Relaxed structures from a DFT study of CHCHC adsorbed on Ru/Si-terminated CsCl-type RuSi(110)

They can include metastable forms and reference structures, such as a clean host or a free molecule. Learned potentials proposed many of the starting structures, and made any amorphous part.

A slab (C3H2Ru32Si32), relaxed in rev-vdW-DF2 with the first 32 atoms held:
69
Lattice="10.1525 0 0 -3.3842 9.5719 0 0 0 22.5" pbc="T T F"
Ru 0.846 1.196 6
Si 3.384 1.196 6
Ru 5.922 1.196 6
Si 8.46 1.196 6
Si 0 3.59 6
Ru 2.538 3.59 6
Si 5.076 3.59 6
Ru 7.614 3.59 6
Ru -0.846 5.982 6
Si 1.692 5.982 6
Ru 4.23 5.982 6
Si 6.768 5.982 6
Si -1.692 8.375 6
Ru 0.846 8.375 6
Si 3.384 8.375 6
Ru 5.922 8.375 6
Si 0 0 8.072
Ru 2.538 0 8.072
Si 5.076 0 8.072
Ru 7.614 0 8.072
Ru -0.846 2.393 8.072
Si 1.692 2.393 8.072
Ru 4.23 2.393 8.072
Si 6.768 2.393 8.072
Si -1.692 4.786 8.072
Ru 0.846 4.786 8.072
Si 3.384 4.786 8.072
Ru 5.922 4.786 8.072
Ru -2.538 7.179 8.072
Si 0 7.179 8.072
Ru 2.538 7.179 8.072
Si 5.076 7.179 8.072
Ru 0.833 1.177 10.068
Ru 5.921 1.199 10.092
Ru 7.62 3.583 10.098
Ru -0.876 5.995 10.071
Si 1.656 6.014 10.148
Ru 5.909 8.341 10.077
Ru 0.83 8.382 10.065
Si 3.372 1.195 10.164
Si 8.482 1.193 10.171
Si -0.006 3.594 10.169
Ru 2.542 3.554 10.187
Si 5.097 3.592 10.188
Ru 4.227 5.933 10.156
Si 6.774 5.99 10.163
Si -1.701 8.377 10.175
Si 3.395 8.394 10.155
Ru 2.561 0.007 12.091
Ru -0.777 2.385 12.132
Ru 0.751 4.868 12.11
Ru 7.582 7.179 12.124
Ru 2.52 7.267 12.09
Ru 4.293 9.556 12.117
Si 0.051 0.022 12.245
Ru 4.4 2.267 12.204
Ru 6.015 4.696 12.201
Si 3.154 4.993 12.238
Si 6.899 2.328 12.258
Si 8.435 4.765 12.314
Si 5.066 7.136 12.252
Si -0.005 7.249 12.26
Si 1.765 9.553 12.295
Si 1.668 2.587 12.485
C 4.376 4.14 13.309
C 2.877 2.3 13.915
C 4.03 3.09 14.218
H 2.71 1.43 14.565
H 4.671 2.82 15.064

A slab (C3H2Ru32Si32), relaxed in rev-vdW-DF2 with the first 32 atoms held:
69
Lattice="10.1525 0 0 -3.3842 9.5719 0 0 0 22.5" pbc="T T F"
Ru 0.846 1.196 6
Si 3.384 1.196 6
Ru 5.922 1.196 6
Si 8.46 1.196 6
Si 0 3.59 6
Ru 2.538 3.59 6
Si 5.076 3.59 6
Ru 7.614 3.59 6
Ru -0.846 5.982 6
Si 1.692 5.982 6
Ru 4.23 5.982 6
Si 6.768 5.982 6
Si -1.692 8.375 6
Ru 0.846 8.375 6
Si 3.384 8.375 6
Ru 5.922 8.375 6
Si 0 0 8.072
Ru 2.538 0 8.072
Si 5.076 0 8.072
Ru 7.614 0 8.072
Ru -0.846 2.393 8.072
Si 1.692 2.393 8.072
Ru 4.23 2.393 8.072
Si 6.768 2.393 8.072
Si -1.692 4.786 8.072
Ru 0.846 4.786 8.072
Si 3.384 4.786 8.072
Ru 5.922 4.786 8.072
Ru -2.538 7.179 8.072
Si 0 7.179 8.072
Ru 2.538 7.179 8.072
Si 5.076 7.179 8.072
Ru 0.874 8.382 10.044
Si 3.396 1.217 10.12
Ru 5.918 1.217 10.068
Ru 2.538 3.585 10.076
Ru 7.585 3.593 10.08
Ru -0.876 5.963 10.062
Ru 4.227 5.989 10.095
Ru 0.839 1.17 10.152
Si 8.428 1.211 10.171
Si 0.005 3.595 10.162
Si 5.075 3.586 10.184
Si 1.669 6.005 10.206
Si 6.756 5.975 10.183
Si -1.652 8.356 10.188
Si 3.372 8.368 10.177
Ru 5.966 8.361 10.172
Ru 7.524 0.008 12.116
Ru 4.197 2.347 12.108
Ru 9.252 2.465 12.109
Ru 0.857 4.775 12.117
Ru 5.905 4.789 12.126
Ru -0.723 9.495 12.133
Si 6.729 2.391 12.233
Si 3.38 4.739 12.221
Si -1.651 4.805 12.194
Ru -2.415 7.131 12.211
Ru 2.554 7.154 12.165
Si 5.096 7.202 12.243
Si 1.65 2.363 12.268
Si 9.912 0.198 12.373
Si 1.657 9.475 12.359
Si 0.134 7.156 12.863
C -2.287 8.959 13.335
C -1.201 6.96 14.186
C -2.257 7.901 14.295
H -1.258 6.06 14.809
H 7.08 7.753 15.014

A slab (C3H2Ru32Si32), relaxed in rev-vdW-DF2 with the first 32 atoms held:
69
Lattice="10.1525 0 0 -3.3842 9.5719 0 0 0 22.5" pbc="T T F"
Ru 0.846 1.196 6
Si 3.384 1.196 6
Ru 5.922 1.196 6
Si 8.46 1.196 6
Si 0 3.59 6
Ru 2.538 3.59 6
Si 5.076 3.59 6
Ru 7.614 3.59 6
Ru -0.846 5.982 6
Si 1.692 5.982 6
Ru 4.23 5.982 6
Si 6.768 5.982 6
Si -1.692 8.375 6
Ru 0.846 8.375 6
Si 3.384 8.375 6
Ru 5.922 8.375 6
Si 0 0 8.072
Ru 2.538 0 8.072
Si 5.076 0 8.072
Ru 7.614 0 8.072
Ru -0.846 2.393 8.072
Si 1.692 2.393 8.072
Ru 4.23 2.393 8.072
Si 6.768 2.393 8.072
Si -1.692 4.786 8.072
Ru 0.846 4.786 8.072
Si 3.384 4.786 8.072
Ru 5.922 4.786 8.072
Ru -2.538 7.179 8.072
Si 0 7.179 8.072
Ru 2.538 7.179 8.072
Si 5.076 7.179 8.072
Ru 0.849 1.191 10.088
Ru 5.926 1.198 10.077
Ru 2.55 3.58 10.085
Ru 7.579 3.604 10.142
Ru -0.856 5.992 10.1
Ru 4.236 5.976 10.097
Si -1.673 8.396 10.148
Ru 0.836 8.379 10.078
Ru 5.959 8.362 10.13
Si 3.385 1.187 10.175
Si 8.464 1.194 10.187
Si 0.011 3.571 10.178
Si 5.054 3.572 10.176
Si 1.698 5.994 10.161
Si 6.782 5.996 10.207
Si 3.363 8.387 10.169
Ru 7.593 0.014 12.125
Ru -0.769 2.325 12.125
Ru 4.246 2.362 12.119
Ru 0.905 4.793 12.096
Ru 2.482 7.198 12.118
Ru -0.872 9.538 12.116
Si -1.5 4.816 12.209
Ru 5.809 4.914 12.211
Si 4.96 7.233 12.184
Si 6.742 2.328 12.335
Si 1.706 2.386 12.257
Si 3.379 4.788 12.309
Ru 7.606 7.081 12.257
Si -0.034 7.161 12.329
Si 6.762 9.515 12.318
Si 1.673 9.551 12.286
C 7.445 3.85 13.28
C 6.758 6.102 13.94
C 6.752 4.698 14.216
H 6.197 6.708 14.666
H 6.16 4.293 15.045
